Relaxed point defects in NbTaN2 (Imm2)

Each is one defect in a periodic cell, named by the atoms that it adds and removes. Nearby atoms may have rearranged, and its site needn't be the most stable one. Unless it was free, the lattice is the bulk crystal's, which may come from another functional.

Cu in place of one Ta atom (CuN32Nb16Ta15), relaxed in r2SCAN:
64
Lattice="-5.8886 -5.7617 5.1002 -5.8886 5.7617 5.1002 -5.8886 5.7617 -5.1002" pbc="T T T"
Ta -7.37 5.763 -2.555
Nb -7.37 2.881 -2.539
Nb -4.407 2.881 -2.539
N -8.845 4.322 -1.695
N -5.889 4.324 -1.702
N -8.831 7.205 -1.691
Nb -8.83 -0.001 0.012
Nb -2.948 -0.001 0.012
Nb -11.777 0.081 0.003
Ta -8.858 2.881 0.016
Ta -5.889 2.881 -0.006
Nb -11.777 5.68 0.003
Nb -8.83 5.763 0.012
Nb -5.889 5.76 -0.005
Ta -8.834 8.642 -0.004
N -7.355 1.458 0.844
N -4.422 1.458 0.844
N -7.355 4.303 0.844
N -4.422 4.303 0.844
N -10.316 7.201 0.848
N -10.316 10.084 0.848
N -10.217 1.4 0.901
N -1.56 1.4 0.901
N -10.217 4.362 0.901
Ta -10.296 0.002 2.545
Ta -7.351 0.001 2.539
Ta -4.426 0.001 2.539
Nb -13.251 2.881 2.526
Nb -10.304 2.881 2.526
Ta -13.259 5.76 2.545
Ta -10.296 5.76 2.545
Ta -7.351 5.761 2.539
Nb -7.331 -2.881 2.565
Nb -4.446 -2.881 2.565
Nb -7.366 2.881 2.557
Nb -4.411 2.881 2.557
N -5.889 -1.371 3.293
N -8.821 -1.439 3.405
N -11.777 1.441 3.389
N -8.834 1.443 3.409
N -5.889 1.425 3.415
N -14.72 4.318 3.409
N -11.777 4.321 3.389
N -8.834 4.318 3.409
N -5.889 4.337 3.415
N -14.734 7.201 3.405
N -11.777 7.2 3.398
N -8.821 7.201 3.405
Ta -8.808 -2.881 5.116
Cu -5.889 -2.881 5.1
Nb -8.836 0.001 5.113
Ta -11.777 2.881 5.091
Ta -8.832 2.881 5.096
Ta -5.889 2.881 5.098
Nb -11.777 5.763 5.096
N -7.35 1.44 5.949
N -13.255 1.457 5.946
N -10.3 1.457 5.946
N -13.255 4.304 5.946
N -10.3 4.304 5.946
N -7.35 4.322 5.949
N -7.449 -1.4 6.001
Ta -10.315 -0.001 7.639
N -11.777 1.371 8.393

Cu in place of one Nb atom (CuN32Nb15Ta16), relaxed in r2SCAN:
64
Lattice="-5.8886 -5.7617 5.1002 -5.8886 5.7617 5.1002 -5.8886 5.7617 -5.1002" pbc="T T T"
Ta -7.368 5.762 -2.586
Nb -7.37 2.882 -2.546
Nb -4.408 2.882 -2.546
N -8.833 4.34 -1.694
N -5.889 4.339 -1.717
N -8.833 7.183 -1.694
Nb -8.854 0 0.017
Nb -5.889 0 0.006
Nb -2.923 0 0.017
Ta -8.832 2.88 0.006
Ta -5.889 2.879 -0.01
Ta -2.946 2.88 0.006
Nb -11.777 5.762 0.005
Nb -8.836 5.762 0.003
Nb -5.889 5.762 -0.007
N -7.356 1.442 0.847
N -4.422 1.442 0.847
N -10.315 4.304 0.848
N -7.366 4.32 0.845
N -10.315 7.219 0.848
N -7.366 7.203 0.845
N -10.233 1.494 0.894
N -1.544 1.494 0.894
Ta -10.298 0 2.514
Ta -7.365 0 2.548
Ta -4.413 0 2.548
Nb -13.258 2.879 2.554
Nb -10.296 2.879 2.554
Nb -7.351 2.883 2.551
Nb -4.426 2.883 2.551
Ta -13.256 5.762 2.553
Ta -10.298 5.762 2.553
Ta -7.338 5.762 2.553
N -5.889 4.294 3.318
N -8.833 -1.422 3.406
N -5.889 -1.44 3.414
N -11.777 1.423 3.383
N -8.833 1.422 3.406
N -5.889 1.44 3.414
N -14.732 4.339 3.406
N -11.777 4.334 3.399
N -8.823 4.339 3.406
N -14.732 7.184 3.406
N -11.777 7.189 3.399
N -8.823 7.184 3.406
Ta -5.889 -2.957 5.099
Nb -8.83 0 5.103
Ta -14.72 2.882 5.106
Ta -11.777 2.882 5.09
Ta -8.834 2.882 5.106
Ta -5.889 2.957 5.099
Cu -5.889 5.762 5.097
N -7.351 -1.458 5.948
N -10.3 -1.441 5.945
N -10.3 1.441 5.945
N -7.351 1.458 5.948
N -13.244 4.32 5.947
N -10.31 4.32 5.947
N -16.122 4.267 5.994
N -7.433 4.267 5.994
Ta -10.328 0 7.653
Nb -13.239 2.879 7.651
Nb -10.315 2.879 7.651
N -11.777 1.467 8.419

Cu in place of one N atom (CuN31Nb16Ta16), relaxed in r2SCAN:
64
Lattice="-5.8886 -5.7617 5.1002 -5.8886 5.7617 5.1002 -5.8886 5.7617 -5.1002" pbc="T T T"
Ta -7.385 5.719 -2.576
N -8.834 4.323 -1.704
N -5.892 4.289 -1.705
N -8.837 7.197 -1.705
Nb -11.769 0 0.003
Nb -5.883 0.013 -0.001
Nb -2.943 0.004 0.007
Ta -11.77 2.884 0.002
Ta -8.814 2.882 -0.034
Ta -5.884 2.876 -0.011
Nb -8.828 5.771 0.01
Ta -8.831 8.637 -0.001
Nb -5.937 5.711 0.131
N -10.255 1.45 0.802
N -7.341 1.452 0.84
N -10.301 4.348 0.809
N -10.309 7.212 0.847
N -10.299 10.043 0.808
N -4.414 1.452 0.852
N -7.386 4.289 0.869
N -4.403 4.293 0.863
N -7.379 7.216 0.921
Ta -10.215 -0.06 2.432
Nb -10.221 2.938 2.449
Ta -7.344 0.008 2.545
Nb -13.262 2.917 2.548
Ta -13.242 5.768 2.536
Ta -10.312 5.772 2.543
Nb -13.242 8.636 2.544
Nb -7.375 -2.877 2.591
Nb -4.414 -2.878 2.57
Ta -4.417 0.006 2.551
Nb -7.347 2.878 2.552
Nb -4.416 2.88 2.558
Ta -7.375 5.765 2.582
Nb -10.312 8.635 2.552
N -8.821 -1.45 3.413
N -5.888 -1.421 3.409
N -8.807 1.434 3.36
N -5.883 1.435 3.398
N -14.725 4.338 3.396
N -5.887 4.324 3.406
N -11.778 4.372 3.394
N -8.821 4.352 3.412
N -14.714 7.195 3.39
N -11.777 7.196 3.392
N -8.837 7.197 3.415
Cu -11.62 1.434 3.492
Ta -8.831 -2.879 5.101
Nb -8.862 0.006 5.086
Nb -5.894 0.008 5.099
Ta -8.861 2.88 5.08
Ta -5.894 2.875 5.089
Nb -14.701 5.765 5.075
Ta -11.823 2.946 5.237
N -7.368 -1.429 5.938
N -7.374 1.45 5.934
N -7.368 4.294 5.934
N -7.368 -4.312 5.95
N -10.324 1.456 5.997
N -13.274 4.343 5.975
N -10.289 4.338 5.967
Ta -10.302 0.003 7.66
N -11.775 1.434 8.521
